Relaxed structures from a DFT study of Cl on S's site in free-standing monolayer 1T-HfS2

They can include metastable forms and reference structures, such as a clean host or a free molecule. Learned potentials proposed many of the starting structures, and made any amorphous part.

A slab (ClHf36S71, net moment 1 μB), relaxed in rev-vdW-DF2:
108
Lattice="21.7761 0 0 -10.888 18.8586 0 0 0 19" pbc="T T F"
S 1.804 1.054 8.025
S 16.322 1.056 8.049
S 19.974 1.054 8.024
S 0.001 4.176 8.025
S 3.679 4.219 8
S 18.098 4.219 7.999
S -1.827 7.338 8.05
S 10.889 16.705 8
S 5.455 1.056 8.051
S 9.077 1.053 8.07
S 12.699 1.053 8.069
S 7.268 4.199 8.074
S 10.888 4.198 8.072
S 14.509 4.199 8.073
S 1.828 7.338 8.05
S 5.456 7.337 8.074
S 9.077 7.336 8.089
S 12.699 7.336 8.088
S 16.321 7.338 8.073
S -3.636 10.477 8.069
S 0.001 10.479 8.052
S 3.637 10.477 8.069
S 7.265 10.473 8.072
S 10.888 10.473 8.089
S 14.511 10.474 8.072
S -5.447 13.614 8.07
S -1.815 13.62 8.067
S 1.816 13.619 8.066
S 5.448 13.614 8.069
S 9.077 13.608 8.075
S 12.7 13.608 8.075
S -7.26 16.75 8.051
S 7.262 16.75 8.05
S -3.627 16.762 8.054
S 0 16.764 8.067
S 3.628 16.762 8.053
Hf 1.926 3.208 9.365
Hf 19.85 3.208 9.364
Hf 10.888 18.73 9.363
Hf 5.487 3.138 9.525
Hf 9.084 3.144 9.525
Hf 12.691 3.145 9.525
Hf 16.289 3.139 9.524
Hf -3.646 6.326 9.524
Hf 0.001 6.292 9.472
Hf 3.648 6.325 9.525
Hf 7.268 6.291 9.537
Hf 10.888 6.29 9.543
Hf 14.51 6.291 9.536
Hf -5.451 9.438 9.524
Hf -1.811 9.436 9.504
Hf 1.812 9.435 9.504
Hf 5.451 9.438 9.526
Hf 9.077 9.427 9.543
Hf 12.699 9.427 9.543
Hf -7.254 12.562 9.526
Hf -3.627 12.574 9.517
Hf 0.001 12.574 9.516
Hf 3.627 12.574 9.517
Hf 7.255 12.562 9.526
Hf 10.889 12.562 9.538
Hf -9.047 15.681 9.525
Hf -5.436 15.715 9.506
Hf -1.812 15.714 9.517
Hf 1.813 15.714 9.516
Hf 5.437 15.715 9.504
Hf 9.049 15.68 9.525
Hf -7.254 18.856 9.474
Hf -3.624 18.852 9.506
Hf 0 18.856 9.517
Hf 3.626 18.852 9.504
Hf 7.254 18.855 9.472
Cl 0.001 2.095 10.911
S 3.593 2.11 10.912
S 18.184 2.11 10.91
S -1.809 5.199 10.91
S 1.809 5.199 10.911
S 0 8.36 10.946
S -9.105 17.835 10.911
S -5.462 17.821 10.947
S 5.463 17.822 10.945
S 9.105 17.836 10.91
S 7.255 2.089 10.981
S 10.889 2.089 10.976
S 14.523 2.088 10.979
S 5.438 5.235 10.968
S 9.072 5.232 10.985
S 12.705 5.232 10.985
S 16.339 5.234 10.966
S -3.62 8.381 10.979
S 3.621 8.381 10.98
S 7.253 8.383 10.986
S 10.889 8.381 11.001
S 14.524 8.383 10.985
S -5.438 11.527 10.976
S -1.812 11.52 10.963
S 1.813 11.52 10.963
S 5.439 11.527 10.976
S 9.07 11.529 10.986
S 12.707 11.529 10.985
S -7.255 14.675 10.98
S -3.632 14.671 10.964
S 0.001 14.667 10.972
S 3.633 14.672 10.963
S 7.255 14.675 10.979
S 10.888 14.675 10.968
S -1.819 17.812 10.964
S 1.82 17.812 10.963
